Relaxed surfaces of Cu (Fm-3m)

Miller indices refer to the conventional cell with roughly a = 3.6 Å. A slab's termination, or an adsorbate's site, needn't be the most stable one. Unless it was free, the lattice is the bulk crystal's, which may come from another functional.

A (111) slab with O added as an adsorbate (Cu35O), relaxed in r2SCAN with the first 21 atoms held:
36
Lattice="-1.2645 6.5707 0 -6.3227 2.1902 0 0 0 22.3999" pbc="T T F"
Cu 0 0 5.845
Cu -3.794 2.19 5.845
Cu -1.265 2.19 5.845
Cu -5.058 4.38 5.845
Cu -2.529 4.38 5.845
Cu -6.323 6.571 5.845
Cu -3.794 6.571 5.845
Cu -2.529 1.46 7.887
Cu -6.323 3.65 7.887
Cu -3.794 3.65 7.887
Cu -1.265 3.65 7.887
Cu -5.058 5.841 7.887
Cu -2.529 5.841 7.887
Cu -6.323 8.031 7.887
Cu -1.265 0.73 9.95
Cu -5.058 2.92 9.95
Cu -2.529 2.92 9.95
Cu -6.323 5.111 9.95
Cu -3.794 5.111 9.95
Cu -1.265 5.111 9.95
Cu -5.058 7.301 9.95
Cu -6.319 2.21 12.019
Cu -3.794 2.19 11.995
Cu -1.254 2.191 12.006
Cu -5.064 4.389 12.006
Cu -2.514 4.367 12.019
Cu -6.327 6.561 12.006
Cu -3.812 6.564 12.019
Cu -2.541 1.458 14.015
Cu -3.786 3.641 14.015
Cu -2.529 5.841 14.012
Cu -6.318 8.042 14.015
Cu -6.319 3.571 14.143
Cu -1.335 3.686 14.143
Cu -4.991 5.884 14.143
O -6.323 5.111 15.199

A (111) slab with O added as an adsorbate (Cu35O), relaxed in r2SCAN with the first 21 atoms held:
36
Lattice="-1.2645 6.5707 0 -6.3227 2.1902 0 0 0 22.3999" pbc="T T F"
Cu 0 0 5.845
Cu -3.794 2.19 5.845
Cu -1.265 2.19 5.845
Cu -5.058 4.38 5.845
Cu -2.529 4.38 5.845
Cu -6.323 6.571 5.845
Cu -3.794 6.571 5.845
Cu -2.529 1.46 7.887
Cu -6.323 3.65 7.887
Cu -3.794 3.65 7.887
Cu -1.265 3.65 7.887
Cu -5.058 5.841 7.887
Cu -2.529 5.841 7.887
Cu -6.323 8.031 7.887
Cu -1.265 0.73 9.95
Cu -5.058 2.92 9.95
Cu -2.529 2.92 9.95
Cu -6.323 5.111 9.95
Cu -3.794 5.111 9.95
Cu -1.265 5.111 9.95
Cu -5.058 7.301 9.95
Cu -0.014 0.011 12.006
Cu -3.792 2.21 12.005
Cu -1.248 2.179 12.005
Cu -5.058 4.38 12.018
Cu -2.532 4.363 12.006
Cu -6.306 6.577 12.006
Cu -3.812 6.562 12.005
Cu -2.529 1.46 14.001
Cu -1.281 3.66 14.014
Cu -2.512 5.85 14.014
Cu -6.323 8.012 14.014
Cu -6.378 3.612 14.151
Cu -3.732 3.622 14.151
Cu -5.064 5.908 14.151
O -5.058 4.38 15.229

A (111) slab with O2H added as an adsorbate (Cu35HO2), relaxed in r2SCAN with the first 21 atoms held:
38
Lattice="-1.2645 6.5707 0 -6.3227 2.1902 0 0 0 22.3999" pbc="T T F"
Cu 0 0 5.845
Cu -3.794 2.19 5.845
Cu -1.265 2.19 5.845
Cu -5.058 4.38 5.845
Cu -2.529 4.38 5.845
Cu -6.323 6.571 5.845
Cu -3.794 6.571 5.845
Cu -2.529 1.46 7.887
Cu -6.323 3.65 7.887
Cu -3.794 3.65 7.887
Cu -1.265 3.65 7.887
Cu -5.058 5.841 7.887
Cu -2.529 5.841 7.887
Cu -6.323 8.031 7.887
Cu -1.265 0.73 9.95
Cu -5.058 2.92 9.95
Cu -2.529 2.92 9.95
Cu -6.323 5.111 9.95
Cu -3.794 5.111 9.95
Cu -1.265 5.111 9.95
Cu -5.058 7.301 9.95
Cu -6.317 2.191 12.017
Cu -3.802 2.201 12.032
Cu -1.237 2.179 12.017
Cu -5.058 4.369 12.028
Cu -2.541 4.366 12.007
Cu -6.324 6.603 12.015
Cu -3.794 6.574 11.977
Cu -2.524 1.444 14.009
Cu -1.249 3.636 14.02
Cu -2.569 5.834 13.996
Cu -5.061 5.867 14.005
Cu -6.359 3.663 14.114
Cu -3.723 3.686 14.098
Cu -6.343 7.984 14.122
O -5.579 2.614 15.634
O -4.305 3.279 16.1
H -4.665 4.049 16.567

A (111) slab with O2H added as an adsorbate (Cu35HO2), relaxed in r2SCAN with the first 21 atoms held:
38
Lattice="-1.2645 6.5707 0 -6.3227 2.1902 0 0 0 22.3999" pbc="T T F"
Cu 0 0 5.845
Cu -3.794 2.19 5.845
Cu -1.265 2.19 5.845
Cu -5.058 4.38 5.845
Cu -2.529 4.38 5.845
Cu -6.323 6.571 5.845
Cu -3.794 6.571 5.845
Cu -2.529 1.46 7.887
Cu -6.323 3.65 7.887
Cu -3.794 3.65 7.887
Cu -1.265 3.65 7.887
Cu -5.058 5.841 7.887
Cu -2.529 5.841 7.887
Cu -6.323 8.031 7.887
Cu -1.265 0.73 9.95
Cu -5.058 2.92 9.95
Cu -2.529 2.92 9.95
Cu -6.323 5.111 9.95
Cu -3.794 5.111 9.95
Cu -1.265 5.111 9.95
Cu -5.058 7.301 9.95
Cu -6.324 2.206 12.012
Cu -3.795 2.189 11.985
Cu -1.254 2.194 12.02
Cu -5.071 4.39 12.021
Cu -2.514 4.369 12.013
Cu -6.327 6.557 12.021
Cu -3.81 6.562 12.012
Cu -2.551 1.462 14.016
Cu -3.79 3.633 14.011
Cu -2.534 5.836 14.029
Cu -6.316 8.047 14.016
Cu -6.337 3.564 14.096
Cu -1.334 3.693 14.1
Cu -4.988 5.882 14.098
O -6.332 5.11 15.364
O -6.467 5.181 16.851
H -5.665 4.706 17.111

A (111) slab with CH3 added as an adsorbate (CCu35H3), relaxed in r2SCAN with the first 21 atoms held:
39
Lattice="-1.2645 6.5707 0 -6.3227 2.1902 0 0 0 22.3999" pbc="T T F"
Cu 0 0 5.845
Cu -3.794 2.19 5.845
Cu -1.265 2.19 5.845
Cu -5.058 4.38 5.845
Cu -2.529 4.38 5.845
Cu -6.323 6.571 5.845
Cu -3.794 6.571 5.845
Cu -2.529 1.46 7.887
Cu -6.323 3.65 7.887
Cu -3.794 3.65 7.887
Cu -1.265 3.65 7.887
Cu -5.058 5.841 7.887
Cu -2.529 5.841 7.887
Cu -6.323 8.031 7.887
Cu -1.265 0.73 9.95
Cu -5.058 2.92 9.95
Cu -2.529 2.92 9.95
Cu -6.323 5.111 9.95
Cu -3.794 5.111 9.95
Cu -1.265 5.111 9.95
Cu -5.058 7.301 9.95
Cu 0 0 12.003
Cu -3.809 2.183 12.012
Cu -1.251 2.181 12.012
Cu -5.075 4.371 12.018
Cu -2.527 4.397 12.012
Cu -6.323 6.59 12.018
Cu -3.777 6.561 12.018
Cu -2.565 1.471 14.017
Cu -1.256 3.614 14.017
Cu -3.766 3.676 14.017
Cu -5.058 5.841 14.023
Cu -6.321 3.63 14.115
Cu -2.512 5.852 14.115
Cu -6.341 8.04 14.115
C 0 0 15.788
H -6.31 3.203 16.214
H -2.148 6.075 16.214
H -6.716 8.243 16.214

A (111) slab with S added as an adsorbate (Cu35S), relaxed in r2SCAN with the first 21 atoms held:
36
Lattice="-1.2645 6.5707 0 -6.3227 2.1902 0 0 0 22.3999" pbc="T T F"
Cu 0 0 5.845
Cu -3.794 2.19 5.845
Cu -1.265 2.19 5.845
Cu -5.058 4.38 5.845
Cu -2.529 4.38 5.845
Cu -6.323 6.571 5.845
Cu -3.794 6.571 5.845
Cu -2.529 1.46 7.887
Cu -6.323 3.65 7.887
Cu -3.794 3.65 7.887
Cu -1.265 3.65 7.887
Cu -5.058 5.841 7.887
Cu -2.529 5.841 7.887
Cu -6.323 8.031 7.887
Cu -1.265 0.73 9.95
Cu -5.058 2.92 9.95
Cu -2.529 2.92 9.95
Cu -6.323 5.111 9.95
Cu -3.794 5.111 9.95
Cu -1.265 5.111 9.95
Cu -5.058 7.301 9.95
Cu -6.309 2.191 12.006
Cu -3.801 2.201 12.006
Cu -1.259 2.177 12.016
Cu -5.064 4.368 12.006
Cu -2.543 4.382 12.016
Cu -6.314 6.582 12.016
Cu -3.794 6.571 12.012
Cu -2.538 1.454 14.037
Cu -1.265 3.65 14.015
Cu -5.048 5.836 14.037
Cu -2.53 5.852 14.037
Cu -6.39 3.687 14.108
Cu -3.728 3.69 14.108
Cu -6.321 7.954 14.108
S -5.058 2.92 15.689

A (111) slab with S added as an adsorbate (Cu35S), relaxed in r2SCAN with the first 21 atoms held:
36
Lattice="-1.2645 6.5707 0 -6.3227 2.1902 0 0 0 22.3999" pbc="T T F"
Cu 0 0 5.845
Cu -3.794 2.19 5.845
Cu -1.265 2.19 5.845
Cu -5.058 4.38 5.845
Cu -2.529 4.38 5.845
Cu -6.323 6.571 5.845
Cu -3.794 6.571 5.845
Cu -2.529 1.46 7.887
Cu -6.323 3.65 7.887
Cu -3.794 3.65 7.887
Cu -1.265 3.65 7.887
Cu -5.058 5.841 7.887
Cu -2.529 5.841 7.887
Cu -6.323 8.031 7.887
Cu -1.265 0.73 9.95
Cu -5.058 2.92 9.95
Cu -2.529 2.92 9.95
Cu -6.323 5.111 9.95
Cu -3.794 5.111 9.95
Cu -1.265 5.111 9.95
Cu -5.058 7.301 9.95
Cu 0 0 12.021
Cu -3.791 2.171 12.014
Cu -1.249 2.202 12.014
Cu -5.071 4.372 12.006
Cu -2.547 4.388 12.014
Cu -6.324 6.586 12.006
Cu -3.78 6.564 12.006
Cu -2.524 1.465 14.037
Cu -3.792 3.644 14.037
Cu -1.271 3.652 14.037
Cu -5.058 5.841 14.004
Cu -6.326 3.715 14.12
Cu -2.583 5.805 14.12
Cu -6.265 8.002 14.12
S 0 0 15.713
